Relaxed structures: P-62m TaN(10-11) on Pbam PbZrO3(011)

3 cells of TaN(10-11) on 1 of PbZrO3(011), with [11-2-3] along [100]; the film is strained by +4.2% and −2.8% in the plane and −0.1% along its normal. The learned potential PET-MAD placed the film on the substrate, for up to three pairs of terminations. DFT then relaxed up to 6 Å on each side of the interface, with the rest of the substrate held and the rest of the film rigid, and the same atoms of each slab alone.

The interface (45 N, 72 O, 24 Pb, 45 Ta and 24 Zr atoms), relaxed in r2SCAN+rVV10:
210
Lattice="5.8805 0 0 0 14.369 0 0 0 46.08" pbc="T T F"
O 1.962 10.779 6.571
O 0.887 3.331 6.882
Pb 0.787 1.227 7.315
Pb 1.995 8.685 7.31
O 4.571 1.221 7.987
Zr 1.446 4.715 8.135
Zr 1.52 11.809 8.136
O 3.116 5.752 8.187
O 4.006 8.548 8.223
O 5.697 12.729 8.564
O 0.09 5.978 8.72
O 2.853 13.033 8.884
O 1.382 10.15 9.268
Zr 4.314 6.905 9.411
Zr 4.43 14.151 9.431
Pb 4.3 3.116 9.496
O 1.877 3.508 9.676
Pb 4.558 10.308 9.681
O 0.413 0.813 10.079
O 3.366 1.279 10.517
O 2.672 7.774 10.616
O 5.533 8.262 10.637
O 4.085 5.456 11.037
Zr 1.476 2.117 11.197
Zr 1.469 9.303 11.232
Pb 1.73 5.789 11.345
Pb 1.137 13.052 11.299
O 4.64 13.194 11.39
O 0.057 10.751 11.829
O 3.015 10.55 11.851
O 5.811 3.183 12.07
O 2.872 3.146 12.473
O 1.622 0.632 12.675
Pb 4.129 0.967 12.908
Zr 4.46 4.531 12.892
Pb 4.649 8.094 12.868
Zr 4.36 11.719 12.887
O 1.176 8.431 13.101
O 2.759 5.789 13.442
O 5.699 6.011 13.596
O 0.182 12.675 13.873
O 3.122 12.897 14.027
O 4.705 10.255 14.367
Pb 1.752 3.35 14.561
Zr 1.52 6.967 14.582
Pb 1.231 10.592 14.601
Zr 1.42 14.155 14.577
O 4.259 3.685 14.794
O 2.94 1.213 15.096
O 0 1.095 15.266
O 2.94 8.07 15.568
O 0 7.952 15.738
O 1.319 5.481 16.041
Pb 4.172 12.943 16.233
Zr 4.46 2.199 16.252
Pb 4.692 5.816 16.273
Zr 4.36 9.38 16.257
O 1.764 13.28 16.467
O 0.182 10.638 16.807
O 3.122 10.86 16.961
O 2.759 3.154 17.238
O 5.699 3.377 17.392
O 4.116 0.735 17.733
Zr 1.52 4.634 17.942
Pb 1.189 8.198 17.927
Zr 1.42 11.816 17.947
Pb 1.709 1.071 17.966
O 4.562 8.533 18.159
O 0 6.062 18.462
O 2.94 5.944 18.632
O 0 12.919 18.933
O 2.94 12.801 19.103
O 1.622 10.33 19.406
Pb 4.649 3.423 19.598
Zr 4.36 7.048 19.617
Pb 4.129 10.665 19.638
Zr 4.46 14.229 19.622
O 1.176 3.759 19.832
O 2.759 1.118 20.172
O 5.699 1.34 20.327
O 0.182 8.003 20.603
O 3.122 8.225 20.758
O 4.705 5.584 21.098
Zr 1.52 2.295 21.313
Pb 1.231 5.92 21.332
Zr 1.42 9.483 21.308
Pb 1.752 13.047 21.292
O 4.225 13.369 21.49
O 2.933 10.921 21.757
O 0.003 10.744 22.092
O 2.947 3.43 22.295
O 0.03 3.317 22.434
O 1.283 0.84 22.772
Pb 4.712 1.075 22.883
Pb 4.234 8.243 22.874
Zr 4.382 4.69 22.991
Zr 4.398 11.906 22.976
O 1.861 8.647 23.272
O 0.294 5.888 23.611
O 3.124 6.213 23.666
O 2.661 12.834 23.883
O 5.625 13.173 23.931
O 3.982 10.39 24.395
Pb 1.182 3.516 24.681
Pb 1.625 10.644 24.656
Zr 1.373 14.228 24.688
O 4.651 3.756 24.828
Zr 1.514 7.035 24.781
O 5.872 1.435 25.182
O 5.747 8.204 25.165
O 2.854 1.238 25.279
Zr 4.287 2.195 26.131
Zr 4.591 9.445 26.113
O 1.57 5.831 26.434
Pb 4.418 6.01 26.391
O 2.646 8.516 26.362
Pb 4.293 12.907 26.459
O 0.91 13.368 26.486
O 0.225 10.44 26.976
O 3.501 3.964 27.114
N 0.709 3.567 27.93
N 4.743 8.443 28.058
N 2.804 13.24 28.205
Ta 1.783 5.279 28.447
Ta 2.767 8.564 28.431
Ta 0.87 13.507 28.454
Ta 4.766 3.896 28.627
N 1.172 7.155 28.889
Ta 5.696 10.075 28.878
N 5.103 12.026 28.932
Ta 3.745 0.461 29
N 3.041 2.285 28.998
Ta 1.018 1.997 29.257
Ta 4.973 6.792 29.299
Ta 3.061 11.6 29.329
N 1.653 9.836 29.745
N 3.433 5.063 29.794
N 5.583 0.249 29.886
N 5.323 2.982 30.418
N 3.377 7.789 30.378
N 1.441 12.575 30.4
Ta 3.238 3.117 30.919
Ta 1.328 7.905 30.892
Ta 5.272 12.71 30.927
Ta 0.39 4.575 31.334
N 5.552 6.465 31.331
Ta 4.324 9.357 31.338
N 1.621 1.685 31.353
N 3.598 11.261 31.358
Ta 2.365 14.152 31.368
Ta 5.414 1.278 31.727
Ta 3.438 6.067 31.695
Ta 1.5 10.847 31.695
N 2.152 4.347 32.285
N 0.207 9.118 32.288
N 4.135 13.908 32.314
N 3.887 2.297 32.819
N 1.935 7.085 32.812
N 5.866 11.864 32.82
Ta 5.747 7.218 33.347
Ta 1.823 2.437 33.357
Ta 3.789 12.008 33.355
Ta 4.833 3.875 33.738
Ta 2.873 8.665 33.738
Ta 0.913 13.454 33.738
N 0.211 0.988 33.763
N 4.132 5.777 33.763
N 2.172 10.567 33.763
Ta 3.973 0.59 34.163
Ta 2.013 5.379 34.163
Ta 0.052 10.169 34.163
N 0.7 3.65 34.717
N 4.62 8.44 34.717
N 2.66 13.23 34.717
N 2.443 1.607 35.247
N 0.482 6.397 35.247
N 4.403 11.186 35.247
Ta 0.379 1.733 35.8
Ta 4.299 6.522 35.8
Ta 2.339 11.312 35.8
N 4.623 0.307 36.202
Ta 3.355 3.181 36.191
N 2.663 5.097 36.202
Ta 1.394 7.97 36.191
N 0.703 9.887 36.202
Ta 5.315 12.76 36.191
Ta 0.564 4.699 36.6
Ta 4.484 9.488 36.6
Ta 2.524 14.278 36.6
N 5.152 2.977 37.118
N 3.192 7.767 37.118
N 1.232 12.556 37.118
N 1.002 0.955 37.729
N 4.923 5.745 37.729
N 2.962 10.535 37.729
Ta 4.728 0.952 38.229
Ta 2.768 5.741 38.229
Ta 0.808 10.531 38.229
Ta 2.049 2.555 38.582
Ta 0.089 7.345 38.582
Ta 4.01 12.135 38.582
N 1.168 4.338 38.708
N 5.088 9.127 38.708
N 3.128 13.917 38.708
Ta 4.932 3.894 38.884
Ta 2.972 8.684 38.884
Ta 1.012 13.474 38.884
N 3.802 2.349 39.477
N 1.842 7.138 39.477
N 5.763 11.928 39.477

The strained slab of P-62m TaN(10-11) alone (45 N and 45 Ta atoms), relaxed in r2SCAN+rVV10:
90
Lattice="5.8805 0 0 0 14.369 0 0 0 25.6" pbc="T T F"
N 0.856 3.636 7.107
N 4.777 8.425 7.107
N 2.816 13.215 7.107
Ta 4.868 3.814 7.65
Ta 2.908 8.604 7.65
Ta 0.948 13.393 7.65
N 3.206 2.325 7.942
N 1.246 7.115 7.942
N 5.166 11.905 7.942
Ta 3.773 0.387 7.974
Ta 1.813 5.177 7.974
Ta 5.733 9.966 7.974
Ta 1.133 1.966 8.321
Ta 5.054 6.756 8.321
Ta 3.093 11.546 8.321
N 5.586 0.2 8.924
N 3.625 4.989 8.924
N 1.665 9.779 8.924
N 5.41 2.966 9.451
N 3.45 7.756 9.451
N 1.489 12.546 9.451
Ta 3.337 3.081 9.967
Ta 1.377 7.871 9.967
Ta 5.298 12.661 9.967
N 1.688 1.658 10.388
Ta 0.471 4.556 10.379
N 5.608 6.448 10.388
Ta 4.391 9.345 10.379
N 3.648 11.238 10.388
Ta 2.431 14.135 10.379
Ta 5.484 1.24 10.771
Ta 3.523 6.03 10.771
Ta 1.563 10.82 10.771
N 2.234 4.301 11.349
N 0.274 9.09 11.349
N 4.194 13.88 11.349
N 3.959 2.261 11.867
N 1.999 7.051 11.867
N 0.039 11.84 11.867
Ta 1.887 2.4 12.405
Ta 5.807 7.19 12.405
Ta 3.847 11.98 12.405
N 0.272 0.955 12.818
Ta 4.893 3.843 12.793
N 4.192 5.745 12.818
Ta 2.933 8.632 12.793
N 2.232 10.535 12.818
Ta 0.973 13.422 12.793
Ta 4.033 0.558 13.218
Ta 2.073 5.347 13.218
Ta 0.112 10.137 13.218
N 0.76 3.618 13.771
N 4.68 8.408 13.771
N 2.72 13.198 13.771
N 2.503 1.575 14.302
N 0.542 6.365 14.302
N 4.463 11.154 14.302
Ta 0.439 1.7 14.855
Ta 4.359 6.49 14.855
Ta 2.399 11.28 14.855
Ta 3.414 3.148 15.246
Ta 1.454 7.938 15.246
Ta 5.375 12.728 15.246
N 4.683 0.275 15.257
N 2.723 5.065 15.257
N 0.763 9.855 15.257
Ta 0.624 4.666 15.655
Ta 4.544 9.456 15.655
Ta 2.584 14.246 15.655
N 5.212 2.945 16.173
N 3.252 7.734 16.173
N 1.292 12.524 16.173
N 1.062 0.923 16.784
N 4.983 5.713 16.784
N 3.022 10.502 16.784
Ta 4.788 0.92 17.284
Ta 2.828 5.709 17.284
Ta 0.868 10.499 17.284
Ta 2.109 2.523 17.637
Ta 0.149 7.313 17.637
Ta 4.069 12.103 17.637
N 1.228 4.306 17.762
N 5.149 9.095 17.762
N 3.188 13.885 17.762
Ta 4.992 3.862 17.939
Ta 3.032 8.652 17.939
Ta 1.071 13.441 17.939
N 3.862 2.317 18.532
N 1.902 7.106 18.532
N 5.822 11.896 18.532
